Relaxed structures from a DFT study of the reaction P (adatom) + Si (top layer) → P (top layer) + Si (adatom) (incorporation of an adatom) on clean Si(001)-2×1, strained by +3.0% in its plane

They can include metastable forms and reference structures, such as a clean host or a free molecule. Learned potentials proposed many of the starting structures, and made any amorphous part.

A slab (H32PSi112, net moment 1 μB), relaxed in r2SCAN+rVV10 with the first 64 atoms held:
145
Lattice="15.836 0 0 0 15.836 0 0 0 22.5" pbc="T T F"
H 1.98 0.826 6
H 5.939 0.826 6
H 9.898 0.826 6
H 13.857 0.826 6
H 1.98 3.134 6
H 5.939 3.134 6
H 9.898 3.134 6
H 13.857 3.134 6
H 1.98 4.785 6
H 5.939 4.785 6
H 9.898 4.785 6
H 13.857 4.785 6
H 1.98 7.093 6
H 5.939 7.093 6
H 9.898 7.093 6
H 13.857 7.093 6
H 1.98 8.743 6
H 5.939 8.743 6
H 9.898 8.743 6
H 13.857 8.743 6
H 1.98 11.052 6
H 5.939 11.052 6
H 9.898 11.052 6
H 13.857 11.052 6
H 1.98 12.703 6
H 5.939 12.703 6
H 9.898 12.703 6
H 13.857 12.703 6
H 1.98 15.011 6
H 5.939 15.011 6
H 9.898 15.011 6
H 13.857 15.011 6
Si 1.98 1.98 6.943
Si 5.939 1.98 6.943
Si 9.898 1.98 6.943
Si 13.857 1.98 6.943
Si 1.98 5.939 6.943
Si 5.939 5.939 6.943
Si 9.898 5.939 6.943
Si 13.857 5.939 6.943
Si 1.98 9.898 6.943
Si 5.939 9.898 6.943
Si 9.898 9.898 6.943
Si 13.857 9.898 6.943
Si 1.98 13.857 6.943
Si 5.939 13.857 6.943
Si 9.898 13.857 6.943
Si 13.857 13.857 6.943
Si 0 1.98 8.273
Si 3.959 1.98 8.273
Si 7.918 1.98 8.273
Si 11.877 1.98 8.273
Si 0 5.939 8.273
Si 3.959 5.939 8.273
Si 7.918 5.939 8.273
Si 11.877 5.939 8.273
Si 0 9.898 8.273
Si 3.959 9.898 8.273
Si 7.918 9.898 8.273
Si 11.877 9.898 8.273
Si 0 13.857 8.273
Si 3.959 13.857 8.273
Si 7.918 13.857 8.273
Si 11.877 13.857 8.273
Si 3.979 -0.001 9.605
Si 7.895 0.008 9.623
Si 11.889 0.006 9.613
Si 15.774 0.004 9.603
Si 15.833 3.947 9.587
Si 4.004 3.961 9.596
Si 7.891 3.956 9.592
Si 11.913 3.955 9.595
Si 3.975 7.921 9.592
Si 7.869 7.919 9.592
Si 11.908 7.917 9.579
Si 15.819 7.928 9.578
Si 4.002 11.874 9.603
Si 7.906 11.872 9.61
Si 11.907 11.876 9.611
Si 15.802 11.873 9.619
Si 1.948 -0.001 10.823
Si 2.002 3.947 10.837
Si 9.898 3.957 10.828
Si 1.969 7.92 10.838
Si 9.893 7.915 10.799
Si 1.994 11.884 10.842
Si 9.901 0.032 10.893
Si 9.912 11.867 10.872
Si 5.927 0 11.033
Si 13.824 0.011 11.046
Si 13.887 3.922 10.979
Si 5.951 3.962 11.016
Si 5.91 7.923 11.012
Si 13.872 7.937 10.963
Si 5.957 11.873 11.028
Si 13.842 11.868 11.058
Si 1.966 1.969 12.113
Si 1.993 5.938 12.115
Si 9.852 5.945 12.06
Si 1.992 9.895 12.124
Si 9.913 9.858 12.118
Si 1.967 13.865 12.115
Si 9.909 2.031 12.185
Si 13.908 5.935 12.246
Si 9.898 13.861 12.153
Si 5.914 1.988 12.403
Si 13.846 1.997 12.447
Si 5.918 5.95 12.386
Si 5.938 9.888 12.408
Si 13.814 9.854 12.428
Si 5.929 13.851 12.414
Si 13.857 13.865 12.431
Si 11.828 5.944 13.372
Si 8.03 6.037 13.543
Si 0.119 1.86 13.635
Si 7.996 2.034 13.619
Si 3.823 2.062 13.618
Si 3.84 5.835 13.612
Si 0.087 5.948 13.569
Si 8.063 9.783 13.572
Si 0.093 9.873 13.593
Si 3.845 9.992 13.621
Si 3.829 13.778 13.618
Si 8.024 13.837 13.626
Si 11.76 13.865 13.645
Si 0.12 13.979 13.639
Si 11.756 2.118 13.718
Si 11.708 9.753 13.689
Si 2.934 0.002 14.321
Si 1.021 3.915 14.301
Si 1.015 11.919 14.31
Si 3.135 7.912 14.439
Si 8.712 0.027 14.644
Si 11.009 0.053 14.62
Si 0.843 7.905 14.642
Si 8.706 11.806 14.645
Si 10.985 11.826 14.567
Si 8.629 4.051 14.686
Si 10.991 4.16 14.791
Si 10.848 7.728 14.751
P 8.53 7.892 14.835
Si 0.707 0.003 15.032
Si 3.241 3.951 14.961
Si 3.237 11.888 14.95
Si 12.118 6.018 15.759

A slab (H32PSi112, net moment 1 μB), relaxed in r2SCAN+rVV10 with the first 64 atoms held:
145
Lattice="15.836 0 0 0 15.836 0 0 0 22.5" pbc="T T F"
H 1.98 0.826 6
H 5.939 0.826 6
H 9.898 0.826 6
H 13.857 0.826 6
H 1.98 3.134 6
H 5.939 3.134 6
H 9.898 3.134 6
H 13.857 3.134 6
H 1.98 4.785 6
H 5.939 4.785 6
H 9.898 4.785 6
H 13.857 4.785 6
H 1.98 7.093 6
H 5.939 7.093 6
H 9.898 7.093 6
H 13.857 7.093 6
H 1.98 8.743 6
H 5.939 8.743 6
H 9.898 8.743 6
H 13.857 8.743 6
H 1.98 11.052 6
H 5.939 11.052 6
H 9.898 11.052 6
H 13.857 11.052 6
H 1.98 12.703 6
H 5.939 12.703 6
H 9.898 12.703 6
H 13.857 12.703 6
H 1.98 15.011 6
H 5.939 15.011 6
H 9.898 15.011 6
H 13.857 15.011 6
Si 1.98 1.98 6.943
Si 5.939 1.98 6.943
Si 9.898 1.98 6.943
Si 13.857 1.98 6.943
Si 1.98 5.939 6.943
Si 5.939 5.939 6.943
Si 9.898 5.939 6.943
Si 13.857 5.939 6.943
Si 1.98 9.898 6.943
Si 5.939 9.898 6.943
Si 9.898 9.898 6.943
Si 13.857 9.898 6.943
Si 1.98 13.857 6.943
Si 5.939 13.857 6.943
Si 9.898 13.857 6.943
Si 13.857 13.857 6.943
Si 0 1.98 8.273
Si 3.959 1.98 8.273
Si 7.918 1.98 8.273
Si 11.877 1.98 8.273
Si 0 5.939 8.273
Si 3.959 5.939 8.273
Si 7.918 5.939 8.273
Si 11.877 5.939 8.273
Si 0 9.898 8.273
Si 3.959 9.898 8.273
Si 7.918 9.898 8.273
Si 11.877 9.898 8.273
Si 0 13.857 8.273
Si 3.959 13.857 8.273
Si 7.918 13.857 8.273
Si 11.877 13.857 8.273
Si 11.891 0 9.607
Si 4.005 3.968 9.614
Si 7.888 3.963 9.61
Si 11.921 3.958 9.595
Si 15.832 3.968 9.617
Si 3.972 7.918 9.589
Si 7.888 7.906 9.569
Si 11.902 7.916 9.585
Si 15.788 7.918 9.597
Si 3.997 11.874 9.602
Si 7.912 11.887 9.582
Si 11.918 11.88 9.59
Si 15.808 11.878 9.599
Si 3.975 15.831 9.612
Si 7.861 15.834 9.608
Si 15.806 15.827 9.621
Si 9.868 0.001 10.839
Si 9.914 3.941 10.828
Si 1.959 7.924 10.832
Si 9.886 7.915 10.802
Si 1.981 11.872 10.841
Si 9.916 11.896 10.827
Si 2.012 3.992 10.879
Si 1.98 15.805 10.883
Si 13.837 -0.001 11.033
Si 13.869 3.956 11.021
Si 5.945 7.887 10.96
Si 13.829 7.915 11.014
Si 5.98 11.899 10.987
Si 13.856 11.885 11.014
Si 5.909 15.829 11.049
Si 5.95 3.974 11.059
Si 2.003 1.98 12.132
Si 9.889 1.975 12.127
Si 9.91 5.935 12.068
Si 1.915 9.895 12.102
Si 9.902 9.899 12.061
Si 9.886 13.862 12.125
Si 2.016 5.989 12.169
Si 1.994 13.81 12.182
Si 6.009 9.875 12.254
Si 5.939 1.983 12.432
Si 13.843 1.983 12.413
Si 13.825 5.939 12.395
Si 5.923 5.982 12.439
Si 13.793 9.897 12.375
Si 5.938 13.833 12.436
Si 13.829 13.853 12.412
Si 3.929 9.88 13.365
Si 8.058 9.807 13.541
Si 0.118 1.93 13.603
Si 8.038 1.895 13.635
Si 3.842 2.069 13.643
Si 11.745 2.069 13.629
Si 11.724 5.828 13.606
Si 0.082 5.994 13.603
Si 8.073 6.034 13.557
Si 0.035 9.897 13.569
Si 11.71 10.011 13.597
Si 11.736 13.764 13.628
Si 0.09 13.861 13.621
Si 8.036 13.942 13.632
Si 3.835 6.014 13.723
Si 3.859 13.704 13.706
Si 10.861 0 14.309
Si 1.027 3.978 14.336
Si 8.927 3.968 14.325
Si 10.905 7.92 14.264
Si 8.915 11.867 14.314
Si 3.034 15.809 14.407
Si 0.758 7.966 14.696
Si 0.731 11.848 14.659
P 8.684 7.925 14.79
Si 3.135 8.085 14.795
Si 3.102 11.672 14.799
Si 0.781 15.816 14.762
Si 3.24 4.009 14.903
Si 8.639 0 14.983
Si 11.151 3.958 14.989
Si 11.138 11.874 14.987
Si 4.357 9.894 15.743

A slab (H32PSi112, net moment 1 μB), relaxed in r2SCAN+rVV10 with the first 64 atoms held:
145
Lattice="15.836 0 0 0 15.836 0 0 0 22.5" pbc="T T F"
H 1.98 0.826 6
H 5.939 0.826 6
H 9.898 0.826 6
H 13.857 0.826 6
H 1.98 3.134 6
H 5.939 3.134 6
H 9.898 3.134 6
H 13.857 3.134 6
H 1.98 4.785 6
H 5.939 4.785 6
H 9.898 4.785 6
H 13.857 4.785 6
H 1.98 7.093 6
H 5.939 7.093 6
H 9.898 7.093 6
H 13.857 7.093 6
H 1.98 8.743 6
H 5.939 8.743 6
H 9.898 8.743 6
H 13.857 8.743 6
H 1.98 11.052 6
H 5.939 11.052 6
H 9.898 11.052 6
H 13.857 11.052 6
H 1.98 12.703 6
H 5.939 12.703 6
H 9.898 12.703 6
H 13.857 12.703 6
H 1.98 15.011 6
H 5.939 15.011 6
H 9.898 15.011 6
H 13.857 15.011 6
Si 1.98 1.98 6.943
Si 5.939 1.98 6.943
Si 9.898 1.98 6.943
Si 13.857 1.98 6.943
Si 1.98 5.939 6.943
Si 5.939 5.939 6.943
Si 9.898 5.939 6.943
Si 13.857 5.939 6.943
Si 1.98 9.898 6.943
Si 5.939 9.898 6.943
Si 9.898 9.898 6.943
Si 13.857 9.898 6.943
Si 1.98 13.857 6.943
Si 5.939 13.857 6.943
Si 9.898 13.857 6.943
Si 13.857 13.857 6.943
Si 0 1.98 8.273
Si 3.959 1.98 8.273
Si 7.918 1.98 8.273
Si 11.877 1.98 8.273
Si 0 5.939 8.273
Si 3.959 5.939 8.273
Si 7.918 5.939 8.273
Si 11.877 5.939 8.273
Si 0 9.898 8.273
Si 3.959 9.898 8.273
Si 7.918 9.898 8.273
Si 11.877 9.898 8.273
Si 0 13.857 8.273
Si 3.959 13.857 8.273
Si 7.918 13.857 8.273
Si 11.877 13.857 8.273
Si 7.896 0 9.604
Si 3.972 3.971 9.62
Si 7.882 3.959 9.599
Si 11.907 3.963 9.611
Si 15.799 3.967 9.61
Si 4.003 7.918 9.592
Si 7.895 7.916 9.584
Si 11.913 7.906 9.563
Si 15.82 7.918 9.595
Si 3.995 11.875 9.601
Si 7.884 11.879 9.593
Si 11.883 11.888 9.582
Si 15.807 11.874 9.598
Si 3.984 15.827 9.621
Si 11.92 15.833 9.612
Si 15.816 15.831 9.613
Si 9.909 0.001 10.844
Si 9.888 3.956 10.839
Si 2.001 7.924 10.832
Si 9.919 7.915 10.791
Si 1.985 11.87 10.841
Si 9.885 11.881 10.835
Si 1.953 3.992 10.878
Si 1.974 15.803 10.884
Si 5.951 -0.001 11.034
Si 5.936 3.969 11.028
Si 13.854 3.977 11.047
Si 5.955 7.915 11.003
Si 13.844 7.888 10.968
Si 5.949 11.872 11.021
Si 13.824 11.897 10.974
Si 13.876 15.83 11.049
Si 1.951 1.98 12.132
Si 9.872 1.979 12.129
Si 9.891 5.953 12.073
Si 2.047 9.894 12.103
Si 9.899 9.882 12.065
Si 9.873 13.858 12.124
Si 1.946 5.989 12.17
Si 1.96 13.808 12.181
Si 13.79 9.886 12.253
Si 5.944 1.991 12.409
Si 13.869 1.99 12.423
Si 5.979 5.959 12.404
Si 13.878 5.973 12.438
Si 6.01 9.878 12.385
Si 5.958 13.845 12.41
Si 13.869 13.826 12.428
Si 0.032 9.885 13.366
Si 3.837 1.944 13.598
Si 11.762 1.957 13.61
Si 0.121 2.069 13.649
Si 8.03 2.073 13.63
Si 3.881 6 13.605
Si 8.101 5.991 13.585
Si 11.743 5.986 13.582
Si 3.927 9.892 13.571
Si 8.115 9.851 13.577
Si 11.758 9.856 13.565
Si 3.866 13.847 13.619
Si 8.041 13.757 13.63
Si 11.76 13.878 13.605
Si 0.126 6.012 13.722
Si 0.104 13.704 13.71
Si 2.926 3.988 14.336
Si 10.814 3.977 14.334
Si 10.818 11.857 14.321
Si 0.885 15.81 14.459
Si 10.894 7.926 14.629
Si 8.695 15.834 14.561
Si 10.995 -0.001 14.662
Si 3.194 7.966 14.697
Si 3.228 11.841 14.668
Si 3.153 15.815 14.714
P 8.6 7.924 14.802
Si 0.818 8.084 14.797
Si 0.856 11.671 14.806
Si 0.714 4.011 14.913
Si 8.595 4.035 14.88
Si 8.601 11.797 14.89
Si 15.431 9.891 15.743

A slab (H32PSi112, net moment 1 μB), relaxed in r2SCAN+rVV10 with the first 64 atoms held:
145
Lattice="15.836 0 0 0 15.836 0 0 0 22.5" pbc="T T F"
H 1.98 0.826 6
H 5.939 0.826 6
H 9.898 0.826 6
H 13.857 0.826 6
H 1.98 3.134 6
H 5.939 3.134 6
H 9.898 3.134 6
H 13.857 3.134 6
H 1.98 4.785 6
H 5.939 4.785 6
H 9.898 4.785 6
H 13.857 4.785 6
H 1.98 7.093 6
H 5.939 7.093 6
H 9.898 7.093 6
H 13.857 7.093 6
H 1.98 8.743 6
H 5.939 8.743 6
H 9.898 8.743 6
H 13.857 8.743 6
H 1.98 11.052 6
H 5.939 11.052 6
H 9.898 11.052 6
H 13.857 11.052 6
H 1.98 12.703 6
H 5.939 12.703 6
H 9.898 12.703 6
H 13.857 12.703 6
H 1.98 15.011 6
H 5.939 15.011 6
H 9.898 15.011 6
H 13.857 15.011 6
Si 1.98 1.98 6.943
Si 5.939 1.98 6.943
Si 9.898 1.98 6.943
Si 13.857 1.98 6.943
Si 1.98 5.939 6.943
Si 5.939 5.939 6.943
Si 9.898 5.939 6.943
Si 13.857 5.939 6.943
Si 1.98 9.898 6.943
Si 5.939 9.898 6.943
Si 9.898 9.898 6.943
Si 13.857 9.898 6.943
Si 1.98 13.857 6.943
Si 5.939 13.857 6.943
Si 9.898 13.857 6.943
Si 13.857 13.857 6.943
Si 0 1.98 8.273
Si 3.959 1.98 8.273
Si 7.918 1.98 8.273
Si 11.877 1.98 8.273
Si 0 5.939 8.273
Si 3.959 5.939 8.273
Si 7.918 5.939 8.273
Si 11.877 5.939 8.273
Si 0 9.898 8.273
Si 3.959 9.898 8.273
Si 7.918 9.898 8.273
Si 11.877 9.898 8.273
Si 0 13.857 8.273
Si 3.959 13.857 8.273
Si 7.918 13.857 8.273
Si 11.877 13.857 8.273
Si 15.819 0.001 9.606
Si 3.979 3.96 9.608
Si 7.889 3.967 9.615
Si 11.891 3.962 9.61
Si 15.77 3.965 9.608
Si 3.991 7.914 9.583
Si 7.891 7.913 9.585
Si 11.927 7.914 9.584
Si 15.825 7.909 9.591
Si 3.98 11.878 9.603
Si 7.861 11.882 9.59
Si 11.898 11.881 9.593
Si 15.802 11.881 9.595
Si 4.014 15.829 9.609
Si 7.906 15.834 9.609
Si 11.913 15.834 9.611
Si 2.005 0.008 10.841
Si 1.946 3.959 10.825
Si 1.998 7.904 10.835
Si 9.914 7.918 10.798
Si 1.967 11.876 10.839
Si 9.872 11.895 10.803
Si 9.895 3.987 10.873
Si 9.91 15.824 10.869
Si 13.87 0.014 11.031
Si 5.931 3.959 11.034
Si 5.933 7.901 10.984
Si 13.882 7.891 10.994
Si 5.924 11.867 11.032
Si 13.85 11.886 11.006
Si 5.975 15.815 11.044
Si 13.817 3.98 11.058
Si 9.861 9.908 12.012
Si 1.976 1.988 12.115
Si 9.914 1.994 12.139
Si 1.966 5.929 12.116
Si 9.919 5.986 12.141
Si 1.996 9.893 12.114
Si 9.914 13.827 12.142
Si 2.008 13.854 12.121
Si 13.869 9.871 12.321
Si 5.934 1.971 12.408
Si 13.861 1.99 12.429
Si 5.925 5.954 12.399
Si 5.916 9.856 12.365
Si 5.973 13.827 12.449
Si 13.847 13.863 12.402
Si 13.825 5.975 12.46
Si 11.743 9.911 13.417
Si 8.032 9.783 13.481
Si 3.837 1.902 13.62
Si 11.765 1.923 13.643
Si 8.03 2.02 13.611
Si 0.127 2.1 13.638
Si 0.11 5.823 13.639
Si 3.832 6.022 13.617
Si 8.047 6.041 13.561
Si 3.846 9.782 13.608
Si 0.097 9.9 13.573
Si 0.112 13.842 13.587
Si 3.859 13.948 13.626
Si 11.752 13.932 13.63
Si 11.713 6.14 13.725
Si 8.092 13.695 13.7
Si 1.033 0.047 14.315
Si 2.941 3.963 14.321
Si 1.029 7.867 14.311
Si 10.966 4.017 14.399
Si 3.146 11.864 14.433
Si 8.968 15.79 14.358
Si 8.714 4.033 14.643
Si 11.233 11.834 14.616
Si 0.857 11.866 14.631
P 8.492 7.951 14.79
Si 10.802 8.198 14.836
Si 8.719 11.619 14.819
Si 11.185 0.004 14.934
Si 3.255 0.011 14.956
Si 0.713 3.962 15.027
Si 3.248 7.904 14.965
Si 10.278 10.506 16.266

A slab (H32PSi112, net moment 1 μB), relaxed in r2SCAN+rVV10 with the first 64 atoms held:
145
Lattice="15.836 0 0 0 15.836 0 0 0 22.5" pbc="T T F"
H 1.98 0.826 6
H 5.939 0.826 6
H 9.898 0.826 6
H 13.857 0.826 6
H 1.98 3.134 6
H 5.939 3.134 6
H 9.898 3.134 6
H 13.857 3.134 6
H 1.98 4.785 6
H 5.939 4.785 6
H 9.898 4.785 6
H 13.857 4.785 6
H 1.98 7.093 6
H 5.939 7.093 6
H 9.898 7.093 6
H 13.857 7.093 6
H 1.98 8.743 6
H 5.939 8.743 6
H 9.898 8.743 6
H 13.857 8.743 6
H 1.98 11.052 6
H 5.939 11.052 6
H 9.898 11.052 6
H 13.857 11.052 6
H 1.98 12.703 6
H 5.939 12.703 6
H 9.898 12.703 6
H 13.857 12.703 6
H 1.98 15.011 6
H 5.939 15.011 6
H 9.898 15.011 6
H 13.857 15.011 6
Si 1.98 1.98 6.943
Si 5.939 1.98 6.943
Si 9.898 1.98 6.943
Si 13.857 1.98 6.943
Si 1.98 5.939 6.943
Si 5.939 5.939 6.943
Si 9.898 5.939 6.943
Si 13.857 5.939 6.943
Si 1.98 9.898 6.943
Si 5.939 9.898 6.943
Si 9.898 9.898 6.943
Si 13.857 9.898 6.943
Si 1.98 13.857 6.943
Si 5.939 13.857 6.943
Si 9.898 13.857 6.943
Si 13.857 13.857 6.943
Si 0 1.98 8.273
Si 3.959 1.98 8.273
Si 7.918 1.98 8.273
Si 11.877 1.98 8.273
Si 0 5.939 8.273
Si 3.959 5.939 8.273
Si 7.918 5.939 8.273
Si 11.877 5.939 8.273
Si 0 9.898 8.273
Si 3.959 9.898 8.273
Si 7.918 9.898 8.273
Si 11.877 9.898 8.273
Si 0 13.857 8.273
Si 3.959 13.857 8.273
Si 7.918 13.857 8.273
Si 11.877 13.857 8.273
Si 4.013 0.007 9.609
Si 7.905 0.005 9.607
Si 11.915 0.006 9.609
Si 15.82 0.002 9.605
Si 3.976 3.958 9.604
Si 7.862 3.955 9.59
Si 11.897 3.955 9.595
Si 15.786 3.955 9.589
Si 3.992 7.922 9.583
Si 7.892 7.919 9.587
Si 11.927 7.917 9.585
Si 15.825 7.923 9.592
Si 3.982 11.876 9.606
Si 7.886 11.87 9.616
Si 11.892 11.874 9.608
Si 15.786 11.871 9.612
Si 2.004 0.013 10.842
Si 9.87 3.943 10.804
Si 1.95 3.961 10.822
Si 1.998 7.912 10.835
Si 9.915 7.91 10.802
Si 1.964 11.877 10.841
Si 9.91 0.013 10.862
Si 9.894 11.85 10.87
Si 5.974 0.029 11.044
Si 13.872 0.006 11.029
Si 5.923 3.97 11.028
Si 13.843 3.952 11.014
Si 5.934 7.927 10.986
Si 13.881 7.924 10.995
Si 5.929 11.877 11.039
Si 13.824 11.858 11.05
Si 9.862 5.923 12.029
Si 1.983 1.993 12.116
Si 9.914 2.007 12.138
Si 1.971 5.933 12.109
Si 9.918 9.849 12.135
Si 1.993 9.898 12.121
Si 9.913 13.845 12.133
Si 1.999 13.857 12.119
Si 13.89 5.954 12.35
Si 5.964 2.019 12.449
Si 13.87 1.985 12.422
Si 5.908 5.971 12.37
Si 5.934 9.872 12.399
Si 13.805 9.852 12.435
Si 5.94 13.876 12.406
Si 13.84 13.859 12.406
Si 11.752 5.917 13.435
Si 8.024 6.053 13.493
Si 3.844 1.913 13.628
Si 11.757 1.899 13.623
Si 0.13 2.108 13.637
Si 0.117 5.823 13.624
Si 3.831 6.027 13.612
Si 3.846 9.783 13.617
Si 8.053 9.802 13.561
Si 0.094 9.901 13.59
Si 0.108 13.848 13.59
Si 8.034 13.816 13.606
Si 11.758 13.922 13.64
Si 3.848 13.966 13.62
Si 8.087 2.144 13.695
Si 11.709 9.696 13.717
Si 1.035 0.055 14.312
Si 2.936 3.971 14.321
Si 1.032 7.867 14.31
Si 8.967 0.05 14.355
Si 10.954 11.822 14.376
Si 3.154 11.873 14.429
Si 11.24 3.985 14.624
Si 0.863 11.873 14.631
Si 8.707 11.808 14.663
Si 8.7 4.213 14.837
Si 10.807 7.646 14.842
P 8.495 7.891 14.794
Si 11.183 0.001 14.94
Si 3.255 0.021 14.965
Si 0.705 3.97 15.029
Si 3.25 7.901 14.971
Si 10.272 5.334 16.227

A slab (H32PSi112, net moment 1 μB), relaxed in r2SCAN+rVV10 with the first 64 atoms held:
145
Lattice="15.836 0 0 0 15.836 0 0 0 22.5" pbc="T T F"
H 1.98 0.826 6
H 5.939 0.826 6
H 9.898 0.826 6
H 13.857 0.826 6
H 1.98 3.134 6
H 5.939 3.134 6
H 9.898 3.134 6
H 13.857 3.134 6
H 1.98 4.785 6
H 5.939 4.785 6
H 9.898 4.785 6
H 13.857 4.785 6
H 1.98 7.093 6
H 5.939 7.093 6
H 9.898 7.093 6
H 13.857 7.093 6
H 1.98 8.743 6
H 5.939 8.743 6
H 9.898 8.743 6
H 13.857 8.743 6
H 1.98 11.052 6
H 5.939 11.052 6
H 9.898 11.052 6
H 13.857 11.052 6
H 1.98 12.703 6
H 5.939 12.703 6
H 9.898 12.703 6
H 13.857 12.703 6
H 1.98 15.011 6
H 5.939 15.011 6
H 9.898 15.011 6
H 13.857 15.011 6
Si 1.98 1.98 6.943
Si 5.939 1.98 6.943
Si 9.898 1.98 6.943
Si 13.857 1.98 6.943
Si 1.98 5.939 6.943
Si 5.939 5.939 6.943
Si 9.898 5.939 6.943
Si 13.857 5.939 6.943
Si 1.98 9.898 6.943
Si 5.939 9.898 6.943
Si 9.898 9.898 6.943
Si 13.857 9.898 6.943
Si 1.98 13.857 6.943
Si 5.939 13.857 6.943
Si 9.898 13.857 6.943
Si 13.857 13.857 6.943
Si 0 1.98 8.273
Si 3.959 1.98 8.273
Si 7.918 1.98 8.273
Si 11.877 1.98 8.273
Si 0 5.939 8.273
Si 3.959 5.939 8.273
Si 7.918 5.939 8.273
Si 11.877 5.939 8.273
Si 0 9.898 8.273
Si 3.959 9.898 8.273
Si 7.918 9.898 8.273
Si 11.877 9.898 8.273
Si 0 13.857 8.273
Si 3.959 13.857 8.273
Si 7.918 13.857 8.273
Si 11.877 13.857 8.273
Si 3.98 0.002 9.601
Si 15.798 0.003 9.592
Si 3.999 3.962 9.602
Si 7.896 3.959 9.602
Si 11.906 3.958 9.613
Si 15.809 3.961 9.607
Si 3.979 7.921 9.602
Si 7.877 7.92 9.592
Si 11.916 7.92 9.579
Si 15.797 7.92 9.597
Si 4.01 11.872 9.592
Si 7.891 11.877 9.595
Si 11.919 11.878 9.601
Si 15.815 11.874 9.606
Si 7.889 15.831 9.611
Si 11.892 15.831 9.604
Si 1.991 3.963 10.84
Si 1.962 7.931 10.84
Si 9.904 7.921 10.789
Si 2.008 11.875 10.823
Si 9.903 11.884 10.823
Si 1.962 15.829 10.836
Si 9.894 3.945 10.859
Si 9.893 15.808 10.871
Si 5.926 -0.001 11.021
Si 13.849 0.002 11.003
Si 5.952 3.969 11.027
Si 13.859 3.964 11.043
Si 5.928 7.93 11.022
Si 13.844 7.93 11.013
Si 5.953 11.871 11.022
Si 13.866 11.878 11.032
Si 9.902 9.894 12.05
Si 1.959 1.983 12.118
Si 1.961 5.942 12.121
Si 9.895 5.956 12.08
Si 1.985 9.908 12.117
Si 1.983 13.849 12.108
Si 9.88 1.96 12.152
Si 9.891 13.82 12.152
Si 5.95 1.982 12.399
Si 13.858 1.964 12.403
Si 5.964 5.962 12.405
Si 13.856 5.97 12.405
Si 5.947 9.895 12.424
Si 13.846 9.894 12.417
Si 5.909 13.851 12.39
Si 13.876 13.871 12.388
Si 0.111 1.874 13.617
Si 11.771 1.916 13.621
Si 3.851 1.995 13.585
Si 8.025 2 13.639
Si 3.857 5.935 13.591
Si 8.089 6.011 13.581
Si 11.741 5.995 13.585
Si 0.112 6.053 13.621
Si 0.117 9.819 13.623
Si 8.109 9.802 13.555
Si 11.697 9.896 13.577
Si 3.842 10.019 13.64
Si 3.83 13.733 13.626
Si 7.989 13.796 13.595
Si 11.791 13.827 13.596
Si 0.125 13.938 13.61
Si 2.926 7.972 14.318
Si 1.017 11.878 14.317
Si 2.93 15.787 14.305
Si 0.804 3.963 14.435
Si 10.889 3.958 14.365
Si 3.094 3.964 14.636
Si 8.65 4.01 14.747
Si 10.911 7.939 14.66
Si 8.698 15.793 14.671
Si 11.029 15.78 14.693
P 8.604 7.926 14.835
Si 8.599 11.817 14.771
Si 11.184 11.875 14.786
Si 0.705 7.938 14.974
Si 3.246 11.88 15.028
Si 0.712 15.82 14.957
Si 9.862 12.83 16.402
